Relaxed structures: R-3m B(01-12) on F-43m LiZnN(110)

2 cells of B(01-12) on 3 of LiZnN(110), with [2-1-10] along [001]; the film is strained by +2.3% and −0.7% in the plane and −0.2% along its normal. The learned potential PET-MAD placed the film on the substrate, for up to three pairs of terminations. DFT then relaxed up to 6 Å on each side of the interface, with the rest of the substrate held and the rest of the film rigid, and the same atoms of each slab alone.

The interface (B120Li39N39Zn39), relaxed in r2SCAN+rVV10:
237
Lattice="0 4.8597 0 -10.309 0 0 0 0 53.76" pbc="T T F"
Li -6.876 0.002 7.363
Li -3.439 0.002 7.363
Li -0.003 0.002 7.363
N -8.588 3.62 7.721
N -5.152 3.62 7.721
N -1.715 3.62 7.721
Zn -6.872 2.649 7.878
Zn -3.436 2.649 7.878
Zn 0 2.649 7.878
N -6.872 1.208 9.344
N -3.436 1.208 9.344
N 0 1.208 9.344
Zn -8.592 4.84 9.319
Zn -5.156 4.84 9.319
Zn -1.72 4.84 9.319
Li -8.59 2.38 9.457
Li -5.154 2.38 9.457
Li -1.718 2.38 9.457
Li -6.873 0.005 11.076
Li -3.437 0.005 11.076
Li 0 0.005 11.076
Zn -6.872 2.446 11.116
Zn -3.436 2.446 11.116
Zn 0.001 2.446 11.116
N -8.59 3.646 11.106
N -5.154 3.646 11.106
N -1.717 3.646 11.106
Zn -8.591 0 12.803
Zn -5.154 0 12.803
Zn -1.718 0 12.803
N -6.873 1.215 12.803
N -3.436 1.215 12.803
N 0 1.215 12.803
Li -8.591 2.43 12.803
Li -5.154 2.43 12.803
Li -1.718 2.43 12.803
Li -6.873 0 14.521
Li -3.436 0 14.521
Li 0 0 14.521
Zn -6.873 2.43 14.521
Zn -3.436 2.43 14.521
Zn 0 2.43 14.521
N -8.591 3.645 14.521
N -5.154 3.645 14.521
N -1.718 3.645 14.521
Zn -8.591 0 16.239
Zn -5.154 0 16.239
Zn -1.718 0 16.239
N -6.873 1.215 16.239
N -3.436 1.215 16.239
N 0 1.215 16.239
Li -8.591 2.43 16.239
Li -5.154 2.43 16.239
Li -1.718 2.43 16.239
Li -6.873 0 17.957
Li -3.436 0 17.957
Li 0 0 17.957
Zn -6.873 2.43 17.957
Zn -3.436 2.43 17.957
Zn 0 2.43 17.957
N -8.591 3.645 17.957
N -5.154 3.645 17.957
N -1.718 3.645 17.957
Zn -8.591 0 19.675
Zn -5.154 0 19.675
Zn -1.718 0 19.675
N -6.873 1.215 19.675
N -3.436 1.215 19.675
N 0 1.215 19.675
Li -8.591 2.43 19.675
Li -5.154 2.43 19.675
Li -1.718 2.43 19.675
Li -6.873 0 21.394
Li -3.436 0 21.394
Li 0 0 21.394
Zn -6.873 2.43 21.394
Zn -3.436 2.43 21.394
Zn 0 2.43 21.394
N -8.591 3.645 21.394
N -5.154 3.645 21.394
N -1.718 3.645 21.394
Zn -8.591 0 23.112
Zn -5.154 0 23.112
Zn -1.718 0 23.112
N -6.873 1.215 23.112
N -3.436 1.215 23.112
N 0 1.215 23.112
Li -8.591 2.43 23.112
Li -5.154 2.43 23.112
Li -1.718 2.43 23.112
Li -0.092 4.855 24.746
Zn -0.047 2.462 24.788
N -5.13 3.603 24.84
N -8.591 3.658 24.833
N -1.725 3.655 24.819
Li -6.759 4.799 24.779
Zn -6.866 2.415 24.864
Zn -3.433 2.4 24.889
Li -3.395 4.825 24.87
Zn -8.626 0.322 26.161
N -6.786 1.076 26.404
N -10.275 1.303 26.457
Zn -1.562 0.099 26.585
Zn -5.092 4.806 26.595
N -3.398 1.164 26.661
Li -5.152 2.349 26.717
Li -1.684 2.517 26.677
Li -8.944 2.739 26.698
Li -7.038 3.73 27.725
N -1.021 3.763 28.046
Li -3.299 4.286 28.105
Zn -7.417 1.201 28.241
N -5.186 3.57 28.251
Zn -0.03 2.057 28.51
N -8.452 2.762 28.621
Zn -3.671 1.858 28.719
Li -9.489 4.403 28.806
B -5.898 3.894 29.525
B -1.28 4.092 29.454
B -7.691 3.192 29.849
B -7.491 0.053 29.895
B -2.67 0.207 30.037
B -2.67 3.284 30.098
B -1.076 0.793 30.536
B -6.064 0.747 30.634
B -1.106 2.664 30.63
B -6.14 2.537 30.675
B -0.067 4.159 30.942
B -5.187 4.092 31.113
B -8.611 4.151 31.051
B -3.517 4.156 31.26
B -7.601 0.687 31.567
B -7.679 2.663 31.603
B -2.508 0.743 31.671
B -2.513 2.73 31.727
B -0.89 0.171 32.241
B -6.079 0.116 32.315
B -6.114 3.251 32.306
B -0.896 3.312 32.277
B -7.653 4.13 32.618
B -2.444 4.178 32.707
B -8.674 1.736 33.058
B -3.533 1.725 33.078
B -5.082 0.841 33.443
B -10.219 0.865 33.416
B -10.22 2.596 33.432
B -5.083 2.58 33.447
B -8.652 0.285 34.077
B -3.491 0.288 34.101
B -8.654 3.163 34.095
B -3.502 3.156 34.108
B -7.646 1.72 34.553
B -2.492 1.72 34.553
B -5.95 1.719 34.678
B -0.796 1.719 34.678
B -10.114 0.29 35.129
B -4.96 0.29 35.129
B -10.109 3.158 35.131
B -4.955 3.158 35.131
B -8.524 0.849 35.792
B -3.37 0.849 35.792
B -8.521 2.586 35.799
B -3.367 2.586 35.799
B -10.058 1.711 36.163
B -4.903 1.711 36.163
B -5.973 4.154 36.57
B -0.819 4.154 36.57
B -7.505 0.155 36.933
B -2.35 0.155 36.933
B -7.512 3.283 36.937
B -2.357 3.283 36.937
B -5.918 0.717 37.602
B -0.764 0.717 37.602
B -5.927 2.707 37.598
B -0.772 2.707 37.598
B -10.081 4.15 38.056
B -4.927 4.15 38.056
B -8.385 4.149 38.182
B -3.23 4.149 38.182
B -7.389 0.728 38.634
B -2.235 0.728 38.634
B -7.394 2.72 38.633
B -2.24 2.72 38.633
B -5.801 0.156 39.302
B -0.647 0.156 39.302
B -5.804 3.278 39.296
B -0.65 3.278 39.296
B -7.338 4.141 39.667
B -2.183 4.141 39.667
B -8.408 1.725 40.074
B -3.253 1.725 40.074
B -9.947 0.853 40.441
B -4.792 0.853 40.441
B -9.94 2.585 40.437
B -4.785 2.585 40.437
B -8.361 0.277 41.102
B -3.207 0.277 41.102
B -8.353 3.146 41.106
B -3.199 3.146 41.106
B -7.361 1.72 41.56
B -2.207 1.72 41.56
B -5.665 1.719 41.685
B -0.511 1.719 41.685
B -9.829 0.29 42.136
B -4.675 0.29 42.136
B -9.824 3.158 42.138
B -4.67 3.158 42.138
B -8.222 0.849 42.789
B -3.067 0.849 42.789
B -8.221 2.589 42.792
B -3.067 2.589 42.792
B -9.752 1.72 43.171
B -4.597 1.72 43.171
B -5.673 4.15 43.556
B -0.519 4.15 43.556
B -7.203 0.149 43.927
B -2.049 0.149 43.927
B -7.203 3.288 43.929
B -2.049 3.288 43.929
B -5.622 0.746 44.558
B -0.468 0.746 44.558
B -5.617 2.69 44.556
B -0.462 2.69 44.556
B -9.779 4.149 45.069
B -4.624 4.149 45.069
B -8.136 4.151 45.154
B -2.981 4.151 45.154
B -7.147 0.84 45.603
B -1.992 0.84 45.603
B -7.145 2.594 45.601
B -1.99 2.594 45.601
B -5.675 0.097 46.15
B -0.52 0.097 46.15
B -5.676 3.342 46.146
B -0.521 3.342 46.146
B -7.045 4.148 46.487
B -1.891 4.148 46.487

The strained slab of R-3m B(01-12) alone (B120), relaxed in r2SCAN+rVV10:
120
Lattice="0 4.8597 0 -10.309 0 0 0 0 30.24" pbc="T T F"
B -6.203 4.141 6.728
B -1.049 4.141 6.728
B -7.549 0.08 7.041
B -2.395 0.08 7.041
B -7.549 3.343 7.042
B -2.395 3.344 7.042
B -6.079 0.827 7.619
B -0.924 0.827 7.619
B -6.079 2.596 7.62
B -0.925 2.596 7.62
B -10.252 4.141 8.051
B -8.597 4.142 8.147
B -5.097 4.141 8.051
B -3.442 4.142 8.147
B -7.603 0.736 8.649
B -2.448 0.737 8.649
B -7.603 2.687 8.65
B -2.449 2.687 8.65
B -6.02 0.137 9.293
B -0.865 0.137 9.293
B -6.02 3.287 9.295
B -0.865 3.287 9.295
B -7.56 4.142 9.66
B -2.406 4.142 9.66
B -8.63 1.712 10.066
B -3.476 1.712 10.066
B -10.176 0.844 10.435
B -5.022 0.844 10.435
B -10.176 2.58 10.437
B -5.021 2.58 10.437
B -8.594 0.276 11.089
B -3.439 0.276 11.089
B -8.593 3.146 11.092
B -3.439 3.146 11.092
B -7.588 1.711 11.551
B -2.433 1.711 11.551
B -5.891 1.71 11.676
B -0.737 1.71 11.676
B -10.056 0.281 12.127
B -4.901 0.281 12.127
B -10.051 3.148 12.129
B -4.896 3.148 12.129
B -8.465 0.839 12.791
B -3.311 0.839 12.791
B -8.463 2.576 12.797
B -3.308 2.576 12.797
B -9.999 1.701 13.162
B -4.844 1.701 13.162
B -5.914 4.145 13.568
B -0.76 4.145 13.568
B -7.446 0.146 13.931
B -2.292 0.146 13.931
B -7.453 3.274 13.935
B -2.299 3.274 13.935
B -5.86 0.707 14.6
B -0.705 0.707 14.6
B -5.868 2.697 14.596
B -0.713 2.697 14.596
B -10.022 4.14 15.055
B -4.868 4.14 15.055
B -8.326 4.139 15.18
B -3.172 4.139 15.18
B -7.331 0.718 15.633
B -2.176 0.718 15.633
B -7.336 2.711 15.631
B -2.181 2.711 15.631
B -5.743 0.146 16.3
B -0.588 0.146 16.3
B -5.746 3.269 16.294
B -0.591 3.269 16.294
B -7.279 4.131 16.665
B -2.124 4.131 16.665
B -8.349 1.715 17.072
B -3.195 1.715 17.072
B -9.888 0.844 17.439
B -4.733 0.844 17.439
B -9.881 2.576 17.435
B -4.726 2.576 17.435
B -8.303 0.267 18.1
B -3.148 0.267 18.1
B -8.294 3.137 18.104
B -3.14 3.137 18.104
B -7.303 1.711 18.558
B -2.148 1.711 18.558
B -5.606 1.71 18.683
B -0.452 1.71 18.683
B -9.77 0.281 19.135
B -4.616 0.281 19.135
B -9.765 3.148 19.136
B -4.611 3.148 19.136
B -8.163 0.839 19.787
B -3.008 0.839 19.787
B -8.163 2.58 19.791
B -3.008 2.58 19.791
B -9.693 1.711 20.169
B -4.538 1.711 20.169
B -5.615 4.14 20.554
B -0.46 4.14 20.554
B -7.145 0.139 20.925
B -1.99 0.139 20.925
B -7.144 3.279 20.927
B -1.99 3.279 20.927
B -5.563 0.736 21.556
B -0.409 0.736 21.556
B -5.558 2.68 21.555
B -0.404 2.68 21.555
B -9.72 4.139 22.067
B -4.565 4.139 22.067
B -8.077 4.141 22.152
B -2.922 4.141 22.152
B -7.088 0.83 22.602
B -1.934 0.83 22.602
B -7.086 2.584 22.599
B -1.931 2.584 22.599
B -5.616 0.087 23.148
B -0.461 0.087 23.148
B -5.617 3.332 23.145
B -0.462 3.332 23.145
B -6.986 4.139 23.485
B -1.832 4.139 23.485
